Relaxed point defects in LuHgHf2N2 (P63/mmc)

Each is one defect in a periodic cell, named by the atoms that it adds and removes. Nearby atoms may have rearranged, and its site needn't be the most stable one. Unless it was free, the lattice is the bulk crystal's, which may come from another functional.

One N vacancy (Hf36Hg18Lu18N35), relaxed in r2SCAN:
107
Lattice="-9.8845 0 0 4.9422 -8.5602 0 0 0 19.659" pbc="T T T"
Lu -3.294 -5.706 0.002
Lu 0 -5.707 0
Lu 3.294 -5.706 0.002
Lu -4.942 -2.854 -0.001
Lu -1.648 -2.853 0
Lu 1.648 -2.853 0
Lu -6.59 0 -0.001
Lu -3.295 0 -0.001
Lu 0 -0.001 0.002
N -3.294 -7.609 1.445
N 0 -7.608 1.442
N 3.294 -7.609 1.445
N -4.942 -4.755 1.445
N -1.646 -4.755 1.444
N 1.646 -4.755 1.444
N -6.591 -1.903 1.442
N -3.294 -1.903 1.442
N 0 -1.903 1.444
Hf -4.942 -0.951 2.549
Hf -4.942 -6.658 2.556
Hf -1.647 -6.657 2.558
Hf 1.647 -6.657 2.558
Hf -6.591 -3.805 2.558
Hf -3.294 -3.805 2.558
Hf 0 -3.805 2.559
Hf -8.238 -0.952 2.558
Hf -1.647 -0.952 2.558
Hg 4.942 -8.559 4.913
Hg -3.296 -5.708 4.913
Hg 0 -5.708 4.915
Hg 3.296 -5.708 4.913
Hg -8.236 -2.853 4.915
Hg -1.649 -2.853 4.915
Hg -4.942 -2.844 4.905
Hg -6.581 -0.005 4.905
Hg -3.303 -0.005 4.905
Hf -4.942 -6.658 7.272
Hf -1.645 -6.667 7.259
Hf 1.645 -6.667 7.259
Hf -6.583 -3.798 7.259
Hf -3.301 -3.798 7.259
Hf 0 -3.805 7.274
Hf -4.942 -0.951 7.276
Hf -8.228 -0.949 7.259
Hf -1.657 -0.949 7.259
N -3.29 -7.612 8.379
N 0 -7.607 8.388
N 3.29 -7.612 8.379
N -1.645 -4.754 8.39
N 1.645 -4.754 8.39
N -4.942 -4.75 8.379
N -6.591 -1.903 8.388
N -3.293 -1.903 8.388
N 0 -1.905 8.39
Lu -1.658 -8.554 9.831
Lu 1.658 -8.554 9.831
Lu -3.269 -5.692 9.793
Lu 0 -5.711 9.831
Lu 3.269 -5.692 9.793
Lu -8.233 -2.851 9.831
Lu -4.942 -2.866 9.831
Lu -1.651 -2.851 9.831
Lu 0 -0.029 9.793
N -1.64 -6.65 11.279
N 1.64 -6.65 11.279
N -6.6 -3.802 11.279
N -3.284 -3.802 11.279
N 0 -3.805 11.274
N -8.24 -0.962 11.279
N -4.942 -0.951 11.269
N -1.645 -0.962 11.279
Hf -3.26 -7.629 12.415
Hf 0 -7.618 12.394
Hf 3.26 -7.629 12.415
Hf -1.665 -4.766 12.376
Hf 1.665 -4.766 12.376
Hf -4.942 -4.716 12.415
Hf -6.582 -1.898 12.394
Hf -3.303 -1.898 12.394
Hf 0 -1.881 12.376
Hg 0 -5.707 14.739
Hg -1.648 -2.853 14.739
Hg 1.648 -2.853 14.739
Hg -3.285 -5.701 14.752
Hg 3.285 -5.701 14.752
Hg -4.942 -2.852 14.752
Hg -6.588 -0.001 14.752
Hg -3.296 -0.001 14.752
Hg 0 -0.012 14.752
Hf -3.294 -7.609 17.108
Hf 0 -7.61 17.102
Hf 3.294 -7.609 17.108
Hf -4.942 -4.755 17.108
Hf -1.647 -4.755 17.102
Hf 1.647 -4.755 17.102
Hf -6.589 -1.902 17.102
Hf -3.296 -1.902 17.102
Hf 0 -1.903 17.102
N -4.942 -6.658 18.217
N -1.647 -6.657 18.219
N 1.647 -6.657 18.219
N -6.59 -3.804 18.219
N -3.294 -3.804 18.219
N 0 -3.805 18.217
N -8.237 -0.952 18.219
N -4.942 -0.951 18.218
N -1.647 -0.952 18.219
